Relaxed structures from a DFT study of H at the Σ13 (431)[-111] symmetric tilt grain boundary in bcc Mo

They can include metastable forms and reference structures, such as a clean host or a free molecule. Learned potentials proposed many of the starting structures, and made any amorphous part.

A periodic cell (HMo160), relaxed in r2SCAN with the first 24 atoms held:
161
Lattice="10.9146 0 0 -4.5478 9.2756 0 0 0 25.2111" pbc="T T T"
Mo 1.447 1.663 0.618
Mo 4.175 1.663 0.618
Mo 6.904 1.663 0.618
Mo 9.633 1.663 0.618
Mo -2.049 4.208 0.898
Mo 0.68 4.208 0.898
Mo 3.409 4.208 0.898
Mo 6.138 4.208 0.898
Mo -2.865 6.838 1.715
Mo -0.137 6.838 1.715
Mo 2.592 6.838 1.715
Mo 5.321 6.838 1.715
Mo -0.591 2.2 23.496
Mo 2.138 2.2 23.496
Mo 4.866 2.2 23.496
Mo 7.595 2.2 23.496
Mo -4.323 8.845 24.313
Mo -1.594 8.845 24.313
Mo 1.135 8.845 24.313
Mo 3.864 8.845 24.313
Mo -0.827 6.301 24.593
Mo 1.902 6.301 24.593
Mo 4.63 6.301 24.593
Mo 7.359 6.301 24.593
Mo -3.891 9.242 2.33
Mo -1.161 9.243 2.331
Mo 1.568 9.243 2.331
Mo 4.295 9.242 2.331
Mo -0.262 2.515 2.943
Mo 2.468 2.515 2.943
Mo 5.197 2.516 2.943
Mo 7.924 2.516 2.943
Mo -1.119 4.974 3.456
Mo 1.611 4.975 3.456
Mo 4.339 4.975 3.456
Mo 7.067 4.975 3.456
Mo -2.051 7.478 4.16
Mo 0.68 7.477 4.158
Mo 3.408 7.478 4.163
Mo 6.134 7.478 4.163
Mo 1.586 0.705 4.777
Mo 4.318 0.704 4.778
Mo 7.046 0.704 4.781
Mo 9.772 0.705 4.778
Mo 0.666 3.205 5.374
Mo 3.398 3.205 5.376
Mo 6.124 3.206 5.378
Mo 8.85 3.206 5.378
Mo -0.214 5.695 5.965
Mo 2.517 5.693 5.967
Mo 5.242 5.695 5.97
Mo 7.971 5.695 5.969
Mo -3.881 8.21 6.643
Mo -1.147 8.208 6.638
Mo 1.582 8.207 6.644
Mo 4.307 8.209 6.65
Mo -0.211 1.415 7.238
Mo 2.525 1.415 7.234
Mo 5.257 1.414 7.241
Mo 7.978 1.416 7.241
Mo -1.13 3.916 7.823
Mo 1.601 3.911 7.819
Mo 4.338 3.913 7.831
Mo 7.058 3.92 7.835
Mo -2.047 6.427 8.439
Mo 0.682 6.42 8.428
Mo 3.409 6.421 8.444
Mo 6.141 6.432 8.446
Mo -2.971 8.932 9.151
Mo -0.246 8.92 9.158
Mo 2.485 8.921 9.179
Mo 5.202 8.937 9.18
Mo 0.725 2.115 9.668
Mo 3.458 2.108 9.667
Mo 6.197 2.111 9.691
Mo 8.908 2.115 9.681
Mo -0.195 4.655 10.246
Mo 2.542 4.638 10.256
Mo 5.254 4.674 10.271
Mo 7.996 4.681 10.26
Mo 1.434 6.964 10.885
Mo -1.253 7.074 10.895
Mo 4.214 7.05 10.882
Mo 6.95 7.08 10.89
H 2.32 8.644 11.276
Mo 2.53 0.437 11.72
Mo -0.161 0.46 11.733
Mo 5.239 0.457 11.742
Mo 8.127 0.617 11.986
Mo -0.967 3.035 11.998
Mo 1.745 2.98 11.991
Mo 4.462 2.983 11.993
Mo 7.189 3.039 12.001
Mo -3.297 7.606 13.226
Mo -0.569 7.605 13.227
Mo 2.16 7.595 13.204
Mo 4.886 7.597 13.213
Mo 0.206 5.066 13.521
Mo 2.932 5.066 13.5
Mo 5.657 5.068 13.52
Mo 8.391 5.074 13.528
Mo 1.029 2.442 14.322
Mo 3.761 2.435 14.323
Mo 6.489 2.438 14.317
Mo 9.216 2.449 14.317
Mo 2.04 0.035 14.929
Mo 4.775 0.03 14.93
Mo 7.498 0.029 14.924
Mo 10.221 0.036 14.913
Mo 1.154 6.759 15.542
Mo 3.872 6.76 15.545
Mo -1.581 6.761 15.553
Mo 6.602 6.763 15.552
Mo -0.717 4.302 16.07
Mo 2.009 4.298 16.066
Mo 4.735 4.298 16.061
Mo 7.466 4.299 16.065
Mo 0.205 1.794 16.761
Mo 2.938 1.793 16.763
Mo 5.667 1.792 16.765
Mo 8.393 1.793 16.761
Mo -3.427 8.57 17.375
Mo -0.696 8.567 17.379
Mo 2.031 8.566 17.38
Mo 4.76 8.57 17.373
Mo -2.502 6.065 17.984
Mo 0.227 6.062 17.985
Mo 2.956 6.064 17.981
Mo 5.683 6.065 17.981
Mo -1.62 3.575 18.574
Mo 1.111 3.575 18.575
Mo 3.839 3.576 18.575
Mo 6.566 3.576 18.574
Mo 2.044 1.064 19.242
Mo 4.773 1.065 19.243
Mo 7.502 1.063 19.242
Mo 10.23 1.064 19.242
Mo -1.623 7.853 19.833
Mo 1.107 7.853 19.833
Mo 3.836 7.853 19.834
Mo 6.563 7.853 19.833
Mo -0.699 5.349 20.436
Mo 2.03 5.349 20.437
Mo 4.758 5.349 20.436
Mo 7.486 5.348 20.436
Mo 0.218 2.845 21.051
Mo 2.946 2.845 21.051
Mo 5.675 2.845 21.052
Mo 8.404 2.845 21.051
Mo 1.149 0.34 21.756
Mo 3.877 0.34 21.756
Mo 6.606 0.34 21.755
Mo 9.335 0.34 21.755
Mo -2.542 7.157 22.267
Mo 0.187 7.158 22.268
Mo 2.915 7.158 22.267
Mo 5.644 7.158 22.268
Mo -1.621 4.607 22.882
Mo 1.108 4.607 22.881
Mo 3.836 4.607 22.882
Mo 6.565 4.607 22.882

A periodic cell (HMo159), relaxed in r2SCAN with the first 24 atoms held:
160
Lattice="10.9146 0 0 -4.5478 9.2756 0 0 0 25.2111" pbc="T T T"
Mo 1.447 1.663 0.618
Mo 4.175 1.663 0.618
Mo 6.904 1.663 0.618
Mo 9.633 1.663 0.618
Mo -2.049 4.208 0.898
Mo 0.68 4.208 0.898
Mo 3.409 4.208 0.898
Mo 6.138 4.208 0.898
Mo -2.865 6.838 1.715
Mo -0.137 6.838 1.715
Mo 2.592 6.838 1.715
Mo 5.321 6.838 1.715
Mo -0.591 2.2 23.496
Mo 2.138 2.2 23.496
Mo 4.866 2.2 23.496
Mo 7.595 2.2 23.496
Mo -4.323 8.845 24.313
Mo -1.594 8.845 24.313
Mo 1.135 8.845 24.313
Mo 3.864 8.845 24.313
Mo -0.827 6.301 24.593
Mo 1.902 6.301 24.593
Mo 4.63 6.301 24.593
Mo 7.359 6.301 24.593
Mo -1.155 9.249 2.34
Mo -3.884 9.251 2.342
Mo 1.572 9.25 2.341
Mo 4.301 9.252 2.341
Mo -0.25 2.529 2.95
Mo 2.479 2.529 2.952
Mo 5.208 2.528 2.952
Mo 7.936 2.53 2.95
Mo -1.104 4.989 3.464
Mo 1.621 4.992 3.471
Mo 4.353 4.988 3.467
Mo 7.081 4.989 3.465
Mo -2.03 7.494 4.174
Mo 0.694 7.495 4.176
Mo 3.422 7.496 4.169
Mo 6.15 7.495 4.17
Mo 1.609 0.727 4.792
Mo 4.337 0.725 4.794
Mo 7.062 0.727 4.797
Mo 9.789 0.733 4.795
Mo 0.691 3.234 5.398
Mo 3.417 3.229 5.394
Mo 6.148 3.228 5.397
Mo 8.879 3.239 5.389
Mo -0.182 5.729 6
Mo 2.541 5.722 5.984
Mo 5.267 5.722 5.985
Mo 8.001 5.724 5.981
Mo -3.846 8.241 6.652
Mo -1.116 8.239 6.661
Mo 1.614 8.241 6.666
Mo 4.337 8.242 6.653
Mo 2.56 1.448 7.265
Mo 5.278 1.444 7.266
Mo 8.001 1.444 7.27
Mo -0.178 1.457 7.252
Mo 7.096 3.954 7.844
Mo -1.091 3.964 7.853
Mo 1.643 3.964 7.861
Mo 4.362 3.951 7.856
Mo 6.183 6.467 8.447
Mo -1.999 6.476 8.468
Mo 0.736 6.481 8.491
Mo 3.439 6.48 8.451
Mo -0.172 8.938 9.21
Mo -2.936 8.972 9.177
Mo 2.514 8.965 9.248
Mo 5.251 8.981 9.172
Mo 3.484 2.142 9.697
Mo 6.22 2.137 9.701
Mo 0.761 2.16 9.69
Mo 8.956 2.169 9.691
Mo -0.138 4.75 10.286
Mo 5.301 4.697 10.259
Mo 8.032 4.724 10.273
Mo 2.579 4.755 10.313
Mo 4.22 7.108 10.839
Mo -1.155 7.119 10.877
Mo 6.976 7.122 10.877
H 2.746 6.113 11.709
Mo -0.162 0.48 11.762
Mo 2.569 0.459 11.789
Mo 8.049 0.53 11.8
Mo 5.33 0.509 11.927
Mo -0.966 3.036 11.991
Mo 1.753 3.007 11.994
Mo 4.484 3.002 11.999
Mo 7.211 3.049 11.984
Mo 2.001 7.437 12.926
Mo -3.345 7.554 13.219
Mo 4.831 7.56 13.174
Mo -0.668 7.516 13.252
Mo 2.887 4.997 13.542
Mo 5.622 5.018 13.549
Mo 0.129 4.975 13.581
Mo 8.333 5.01 13.553
Mo 1.003 2.389 14.305
Mo 3.732 2.39 14.311
Mo 6.458 2.382 14.283
Mo 9.178 2.371 14.291
Mo 2.848 9.2 14.765
Mo 0.168 9.247 14.875
Mo -2.561 9.267 14.918
Mo 5.614 9.259 14.881
Mo 1.113 6.719 15.486
Mo 3.798 6.732 15.483
Mo 6.547 6.723 15.537
Mo -1.636 6.718 15.564
Mo -0.756 4.248 16.066
Mo 7.432 4.249 16.059
Mo 1.973 4.252 16.071
Mo 4.704 4.255 16.054
Mo 0.161 1.748 16.749
Mo 2.902 1.748 16.748
Mo 5.638 1.739 16.731
Mo 8.348 1.742 16.732
Mo 1.99 8.527 17.327
Mo 4.703 8.537 17.334
Mo -3.472 8.535 17.365
Mo -0.73 8.527 17.36
Mo -2.539 6.027 17.974
Mo 0.195 6.029 17.971
Mo 2.916 6.033 17.953
Mo 5.64 6.034 17.958
Mo -1.651 3.538 18.565
Mo 1.08 3.542 18.566
Mo 3.813 3.541 18.563
Mo 6.536 3.539 18.561
Mo 2.018 1.035 19.231
Mo 4.749 1.034 19.226
Mo 7.473 1.033 19.222
Mo 10.199 1.034 19.227
Mo -1.647 7.829 19.823
Mo 1.085 7.83 19.815
Mo 3.807 7.83 19.813
Mo 6.532 7.829 19.817
Mo -0.72 5.328 20.428
Mo 2.01 5.33 20.424
Mo 4.734 5.328 20.422
Mo 7.462 5.329 20.425
Mo 0.202 2.827 21.044
Mo 2.931 2.827 21.043
Mo 5.66 2.826 21.042
Mo 8.388 2.826 21.04
Mo 6.591 0.326 21.747
Mo 9.318 0.326 21.749
Mo 1.133 0.326 21.75
Mo 3.864 0.326 21.75
Mo -2.556 7.146 22.259
Mo 0.174 7.145 22.259
Mo 2.901 7.145 22.257
Mo 5.63 7.146 22.259
Mo -1.631 4.602 22.874
Mo 1.1 4.602 22.876
Mo 3.828 4.602 22.873
Mo 6.556 4.602 22.872

A slab (HMo160), relaxed in r2SCAN with the first 24 atoms held:
161
Lattice="10.9146 0 0 -4.5478 9.2756 0 0 0 36.94" pbc="T T F"
Mo -0.585 2.224 16.757
Mo 2.144 2.224 16.757
Mo 4.873 2.224 16.757
Mo 7.601 2.224 16.757
Mo -4.319 8.871 17.565
Mo -1.59 8.871 17.565
Mo 1.139 8.871 17.565
Mo 3.868 8.871 17.565
Mo -0.819 6.332 17.856
Mo 1.911 6.332 17.856
Mo 4.639 6.332 17.856
Mo 7.368 6.332 17.856
Mo 1.452 1.682 19.084
Mo 4.18 1.682 19.084
Mo 6.909 1.682 19.084
Mo 9.638 1.682 19.084
Mo -2.052 4.222 19.363
Mo 0.677 4.222 19.363
Mo 3.405 4.222 19.363
Mo 6.134 4.222 19.363
Mo -2.862 6.845 20.187
Mo -0.134 6.845 20.187
Mo 2.595 6.845 20.187
Mo 5.324 6.845 20.187
Mo -3.422 7.449 6.494
Mo -0.693 7.449 6.494
Mo 2.036 7.449 6.494
Mo 4.764 7.449 6.494
Mo 0.18 5.029 7.017
Mo 2.908 5.029 7.017
Mo 5.637 5.029 7.017
Mo 8.366 5.029 7.017
Mo 1.141 2.527 7.618
Mo 3.87 2.527 7.618
Mo 6.599 2.527 7.618
Mo 9.327 2.527 7.618
Mo 2.034 0.052 8.109
Mo 4.762 0.052 8.109
Mo 7.491 0.052 8.109
Mo 10.22 0.052 8.109
Mo -1.567 6.814 8.769
Mo 1.162 6.814 8.769
Mo 3.89 6.814 8.769
Mo 6.619 6.814 8.769
Mo -0.68 4.311 9.372
Mo 2.049 4.311 9.372
Mo 4.778 4.311 9.372
Mo 7.506 4.311 9.372
Mo 0.263 1.812 9.998
Mo 2.992 1.812 9.998
Mo 5.721 1.812 9.998
Mo 8.449 1.812 9.998
Mo -3.395 8.61 10.602
Mo -0.666 8.61 10.602
Mo 2.063 8.61 10.602
Mo 4.791 8.61 10.602
Mo -2.492 6.098 11.256
Mo 0.237 6.098 11.256
Mo 2.965 6.097 11.256
Mo 5.694 6.098 11.256
Mo -1.597 3.587 11.849
Mo 1.131 3.587 11.849
Mo 3.86 3.587 11.849
Mo 6.589 3.587 11.849
Mo 2.063 1.083 12.498
Mo 4.792 1.083 12.498
Mo 7.52 1.083 12.498
Mo 10.249 1.083 12.498
Mo -1.613 7.886 13.09
Mo 1.115 7.886 13.09
Mo 3.844 7.886 13.09
Mo 6.572 7.886 13.09
Mo -0.674 5.38 13.7
Mo 2.054 5.38 13.701
Mo 4.783 5.38 13.7
Mo 7.512 5.38 13.7
Mo 0.237 2.874 14.312
Mo 2.966 2.874 14.312
Mo 5.694 2.874 14.312
Mo 8.423 2.874 14.312
Mo 1.164 0.369 15.008
Mo 3.893 0.369 15.008
Mo 6.621 0.369 15.008
Mo 9.35 0.369 15.008
Mo -2.529 7.183 15.521
Mo 0.2 7.183 15.522
Mo 2.928 7.183 15.521
Mo 5.657 7.183 15.521
Mo -1.609 4.632 16.148
Mo 1.12 4.632 16.149
Mo 3.849 4.632 16.148
Mo 6.577 4.632 16.148
Mo -3.89 9.256 20.794
Mo -1.161 9.255 20.793
Mo 1.569 9.256 20.796
Mo 4.298 9.254 20.79
Mo -0.262 2.532 21.416
Mo 2.466 2.532 21.416
Mo 5.194 2.533 21.415
Mo 7.924 2.532 21.415
Mo -1.115 4.991 21.93
Mo 1.614 4.992 21.932
Mo 4.343 4.992 21.932
Mo 7.071 4.992 21.931
Mo -2.043 7.497 22.63
Mo 0.684 7.495 22.628
Mo 3.414 7.497 22.629
Mo 6.143 7.497 22.629
Mo 1.592 0.727 23.239
Mo 4.321 0.727 23.237
Mo 7.047 0.725 23.231
Mo 9.777 0.729 23.24
Mo 0.654 3.234 23.849
Mo 3.383 3.233 23.849
Mo 6.113 3.232 23.849
Mo 8.84 3.233 23.848
Mo -0.217 5.705 24.442
Mo 2.511 5.705 24.442
Mo 5.238 5.706 24.441
Mo 7.969 5.706 24.441
Mo -3.879 8.21 25.091
Mo -1.149 8.211 25.091
Mo 1.582 8.211 25.092
Mo 4.309 8.211 25.09
Mo -0.218 1.445 25.681
Mo 2.503 1.445 25.683
Mo 5.234 1.446 25.684
Mo 7.966 1.447 25.693
Mo -1.128 3.954 26.337
Mo 1.601 3.958 26.34
Mo 4.331 3.959 26.337
Mo 7.053 3.961 26.335
Mo -2.016 6.434 26.942
Mo 0.713 6.436 26.941
Mo 3.442 6.438 26.946
Mo 6.17 6.438 26.943
Mo -2.959 8.934 27.569
Mo -0.229 8.934 27.566
Mo 2.492 8.932 27.568
Mo 5.225 8.937 27.569
Mo 8.856 2.153 28.136
Mo 0.691 2.161 28.184
Mo 3.432 2.162 28.166
Mo 6.158 2.162 28.17
Mo -0.254 4.663 28.832
Mo 2.475 4.672 28.83
Mo 5.2 4.669 28.834
Mo 7.944 4.66 28.83
Mo -1.141 7.143 29.32
Mo 1.586 7.145 29.323
Mo 4.314 7.15 29.319
Mo 7.048 7.146 29.318
Mo 2.453 0.369 29.914
Mo 5.173 0.384 29.92
Mo 7.912 0.404 29.919
Mo 10.635 0.39 29.907
Mo 4.281 2.795 30.441
Mo -1.154 2.839 30.519
Mo 1.551 2.789 30.475
Mo 7.09 2.804 30.453
H 0.217 3.047 31.799

A slab (HMo160), relaxed in r2SCAN with the first 24 atoms held:
161
Lattice="10.9146 0 0 -4.5478 9.2756 0 0 0 36.94" pbc="T T F"
Mo -0.585 2.224 16.757
Mo 2.144 2.224 16.757
Mo 4.873 2.224 16.757
Mo 7.601 2.224 16.757
Mo -4.319 8.871 17.565
Mo -1.59 8.871 17.565
Mo 1.139 8.871 17.565
Mo 3.868 8.871 17.565
Mo -0.819 6.332 17.856
Mo 1.911 6.332 17.856
Mo 4.639 6.332 17.856
Mo 7.368 6.332 17.856
Mo 1.452 1.682 19.084
Mo 4.18 1.682 19.084
Mo 6.909 1.682 19.084
Mo 9.638 1.682 19.084
Mo -2.052 4.222 19.363
Mo 0.677 4.222 19.363
Mo 3.405 4.222 19.363
Mo 6.134 4.222 19.363
Mo -2.862 6.845 20.187
Mo -0.134 6.845 20.187
Mo 2.595 6.845 20.187
Mo 5.324 6.845 20.187
Mo -3.421 7.45 6.494
Mo -0.692 7.45 6.494
Mo 2.036 7.45 6.494
Mo 4.765 7.45 6.494
Mo 0.18 5.031 7.017
Mo 2.909 5.031 7.017
Mo 5.638 5.03 7.017
Mo 8.366 5.031 7.017
Mo 1.142 2.529 7.618
Mo 3.871 2.529 7.618
Mo 6.599 2.529 7.618
Mo 9.328 2.529 7.618
Mo 2.034 0.054 8.109
Mo 4.763 0.054 8.109
Mo 7.491 0.054 8.109
Mo 10.22 0.054 8.109
Mo -1.566 6.815 8.769
Mo 1.162 6.815 8.769
Mo 3.891 6.815 8.769
Mo 6.62 6.815 8.769
Mo -0.679 4.313 9.372
Mo 2.049 4.313 9.372
Mo 4.778 4.313 9.372
Mo 7.507 4.313 9.372
Mo 0.264 1.813 9.998
Mo 2.993 1.813 9.998
Mo 5.721 1.813 9.998
Mo 8.45 1.813 9.998
Mo -3.394 8.611 10.602
Mo -0.666 8.611 10.602
Mo 2.063 8.611 10.602
Mo 4.792 8.611 10.602
Mo -2.492 6.098 11.256
Mo 0.237 6.098 11.256
Mo 2.966 6.098 11.256
Mo 5.694 6.098 11.256
Mo -1.597 3.588 11.849
Mo 1.131 3.588 11.849
Mo 3.86 3.588 11.849
Mo 6.589 3.588 11.849
Mo 2.063 1.084 12.498
Mo 4.792 1.084 12.498
Mo 7.521 1.084 12.498
Mo 10.249 1.084 12.498
Mo -1.613 7.887 13.09
Mo 1.116 7.887 13.09
Mo 3.844 7.887 13.09
Mo 6.573 7.887 13.09
Mo -0.674 5.38 13.7
Mo 2.055 5.38 13.7
Mo 4.783 5.38 13.7
Mo 7.512 5.38 13.7
Mo 0.237 2.874 14.312
Mo 2.966 2.874 14.312
Mo 5.694 2.874 14.312
Mo 8.423 2.874 14.312
Mo 1.164 0.369 15.007
Mo 3.893 0.369 15.008
Mo 6.621 0.369 15.008
Mo 9.35 0.369 15.008
Mo -2.529 7.183 15.521
Mo 0.2 7.183 15.521
Mo 2.928 7.183 15.521
Mo 5.657 7.183 15.521
Mo -1.609 4.632 16.148
Mo 1.12 4.632 16.149
Mo 3.849 4.632 16.148
Mo 6.577 4.632 16.148
Mo -3.889 9.256 20.793
Mo -1.161 9.256 20.793
Mo 1.569 9.255 20.793
Mo 4.297 9.255 20.792
Mo -0.262 2.532 21.416
Mo 2.466 2.532 21.416
Mo 5.195 2.532 21.416
Mo 7.924 2.532 21.416
Mo -1.115 4.991 21.93
Mo 1.614 4.991 21.931
Mo 4.342 4.991 21.932
Mo 7.071 4.991 21.931
Mo -2.043 7.496 22.63
Mo 0.685 7.496 22.629
Mo 3.414 7.496 22.629
Mo 6.143 7.497 22.63
Mo 1.592 0.728 23.24
Mo 4.321 0.727 23.237
Mo 7.049 0.726 23.236
Mo 9.778 0.728 23.239
Mo 6.112 3.233 23.849
Mo 8.841 3.233 23.849
Mo 0.654 3.234 23.85
Mo 3.382 3.232 23.851
Mo -0.217 5.704 24.442
Mo 2.51 5.705 24.442
Mo 5.239 5.706 24.44
Mo 7.97 5.706 24.44
Mo -3.879 8.21 25.091
Mo -1.149 8.211 25.09
Mo 1.581 8.21 25.087
Mo 4.309 8.211 25.09
Mo -0.224 1.444 25.686
Mo 2.505 1.444 25.683
Mo 5.234 1.443 25.681
Mo 7.964 1.445 25.687
Mo -1.126 3.954 26.338
Mo 1.601 3.956 26.342
Mo 4.33 3.96 26.338
Mo 7.055 3.959 26.334
Mo -2.016 6.432 26.94
Mo 0.712 6.435 26.943
Mo 3.439 6.437 26.941
Mo 6.167 6.439 26.938
Mo -2.959 8.932 27.568
Mo -0.229 8.936 27.561
Mo 2.497 8.935 27.566
Mo 5.226 8.932 27.569
Mo 0.699 2.156 28.18
Mo 3.435 2.161 28.164
Mo 6.156 2.165 28.168
Mo 8.876 2.163 28.165
Mo -0.254 4.666 28.838
Mo 2.488 4.679 28.831
Mo 5.206 4.676 28.83
Mo 7.939 4.677 28.82
Mo -1.135 7.139 29.323
Mo 1.589 7.146 29.322
Mo 4.323 7.158 29.317
Mo 7.044 7.156 29.326
Mo 2.473 0.35 29.911
Mo 5.181 0.37 29.921
Mo 7.901 0.39 29.919
Mo 10.649 0.366 29.945
Mo 4.286 2.795 30.444
Mo 7.045 2.807 30.445
Mo -1.196 2.808 30.466
Mo 1.589 2.763 30.453
H 0.122 1.844 31.462

A slab (HMo160), relaxed in r2SCAN with the first 24 atoms held:
161
Lattice="10.9146 0 0 -4.5478 9.2756 0 0 0 36.94" pbc="T T F"
Mo -0.585 2.224 16.757
Mo 2.144 2.224 16.757
Mo 4.873 2.224 16.757
Mo 7.601 2.224 16.757
Mo -4.319 8.871 17.565
Mo -1.59 8.871 17.565
Mo 1.139 8.871 17.565
Mo 3.868 8.871 17.565
Mo -0.819 6.332 17.856
Mo 1.911 6.332 17.856
Mo 4.639 6.332 17.856
Mo 7.368 6.332 17.856
Mo 1.452 1.682 19.084
Mo 4.18 1.682 19.084
Mo 6.909 1.682 19.084
Mo 9.638 1.682 19.084
Mo -2.052 4.222 19.363
Mo 0.677 4.222 19.363
Mo 3.405 4.222 19.363
Mo 6.134 4.222 19.363
Mo -2.862 6.845 20.187
Mo -0.134 6.845 20.187
Mo 2.595 6.845 20.187
Mo 5.324 6.845 20.187
Mo -3.423 7.448 6.494
Mo -0.694 7.448 6.494
Mo 2.035 7.448 6.494
Mo 4.763 7.448 6.494
Mo 0.179 5.029 7.018
Mo 2.908 5.029 7.018
Mo 5.636 5.029 7.018
Mo 8.365 5.029 7.018
Mo 1.141 2.527 7.618
Mo 3.869 2.527 7.618
Mo 6.598 2.527 7.618
Mo 9.327 2.527 7.618
Mo 2.033 0.052 8.11
Mo 4.762 0.052 8.11
Mo 7.49 0.052 8.11
Mo 10.219 0.052 8.11
Mo -1.567 6.813 8.769
Mo 1.161 6.813 8.769
Mo 3.89 6.813 8.769
Mo 6.619 6.813 8.769
Mo -0.68 4.311 9.372
Mo 2.048 4.311 9.372
Mo 4.777 4.311 9.372
Mo 7.506 4.311 9.372
Mo 0.263 1.812 9.998
Mo 2.992 1.812 9.998
Mo 5.72 1.812 9.998
Mo 8.449 1.812 9.998
Mo -3.395 8.609 10.602
Mo -0.667 8.609 10.602
Mo 2.062 8.609 10.602
Mo 4.791 8.609 10.602
Mo -2.493 6.097 11.256
Mo 0.236 6.097 11.256
Mo 2.965 6.097 11.256
Mo 5.693 6.097 11.256
Mo -1.598 3.587 11.849
Mo 1.131 3.587 11.849
Mo 3.86 3.587 11.849
Mo 6.588 3.587 11.849
Mo 2.063 1.083 12.498
Mo 4.791 1.083 12.498
Mo 7.52 1.083 12.498
Mo 10.249 1.083 12.498
Mo -1.614 7.886 13.09
Mo 1.115 7.886 13.09
Mo 3.844 7.886 13.09
Mo 6.572 7.886 13.09
Mo -0.675 5.379 13.701
Mo 2.054 5.379 13.701
Mo 4.783 5.379 13.701
Mo 7.511 5.379 13.701
Mo 0.236 2.874 14.312
Mo 2.965 2.873 14.312
Mo 5.694 2.874 14.312
Mo 8.422 2.874 14.312
Mo 1.164 0.369 15.008
Mo 3.892 0.369 15.008
Mo 6.621 0.369 15.008
Mo 9.35 0.369 15.008
Mo -2.529 7.183 15.521
Mo 0.199 7.182 15.521
Mo 2.928 7.182 15.521
Mo 5.657 7.182 15.521
Mo -1.609 4.632 16.149
Mo 1.12 4.632 16.149
Mo 3.848 4.632 16.149
Mo 6.577 4.631 16.149
Mo -3.889 9.256 20.793
Mo -1.16 9.255 20.793
Mo 1.568 9.255 20.793
Mo 4.297 9.255 20.793
Mo -0.262 2.532 21.416
Mo 2.467 2.532 21.416
Mo 5.196 2.532 21.416
Mo 7.924 2.532 21.416
Mo -1.115 4.992 21.93
Mo 1.614 4.992 21.931
Mo 4.343 4.992 21.93
Mo 7.071 4.992 21.931
Mo -2.043 7.497 22.629
Mo 0.686 7.498 22.631
Mo 3.415 7.498 22.631
Mo 6.143 7.497 22.63
Mo 1.593 0.728 23.238
Mo 4.322 0.728 23.239
Mo 7.049 0.728 23.239
Mo 9.778 0.728 23.239
Mo 0.654 3.234 23.849
Mo 3.383 3.234 23.849
Mo 6.112 3.233 23.848
Mo 8.84 3.233 23.849
Mo -0.216 5.708 24.441
Mo 2.512 5.707 24.441
Mo 5.242 5.706 24.439
Mo 7.971 5.706 24.44
Mo -3.876 8.211 25.089
Mo -1.148 8.212 25.093
Mo 1.579 8.21 25.093
Mo 4.309 8.211 25.091
Mo -0.224 1.447 25.682
Mo 2.504 1.446 25.683
Mo 5.235 1.443 25.684
Mo 7.96 1.445 25.684
Mo -1.127 3.958 26.34
Mo 1.602 3.959 26.335
Mo 4.332 3.955 26.334
Mo 7.059 3.959 26.337
Mo -2.016 6.439 26.943
Mo 0.715 6.433 26.942
Mo 3.442 6.432 26.939
Mo 6.171 6.436 26.936
Mo -2.963 8.939 27.566
Mo -0.233 8.94 27.574
Mo 2.501 8.931 27.572
Mo 5.231 8.935 27.566
Mo 0.702 2.164 28.172
Mo 3.425 2.167 28.166
Mo 6.158 2.157 28.178
Mo 8.893 2.163 28.165
Mo -0.242 4.681 28.826
Mo 2.487 4.675 28.828
Mo 5.216 4.669 28.828
Mo 7.943 4.674 28.83
Mo 1.605 7.14 29.341
Mo 4.345 7.128 29.311
Mo 7.05 7.148 29.326
Mo -1.15 7.16 29.316
Mo 2.448 0.38 29.926
Mo 5.15 0.404 29.941
Mo 7.925 0.35 29.942
Mo 10.624 0.372 29.931
Mo -1.173 2.791 30.436
Mo 1.58 2.793 30.444
Mo 7.024 2.801 30.439
Mo 4.301 2.815 30.458
H 1.93 8.548 30.794
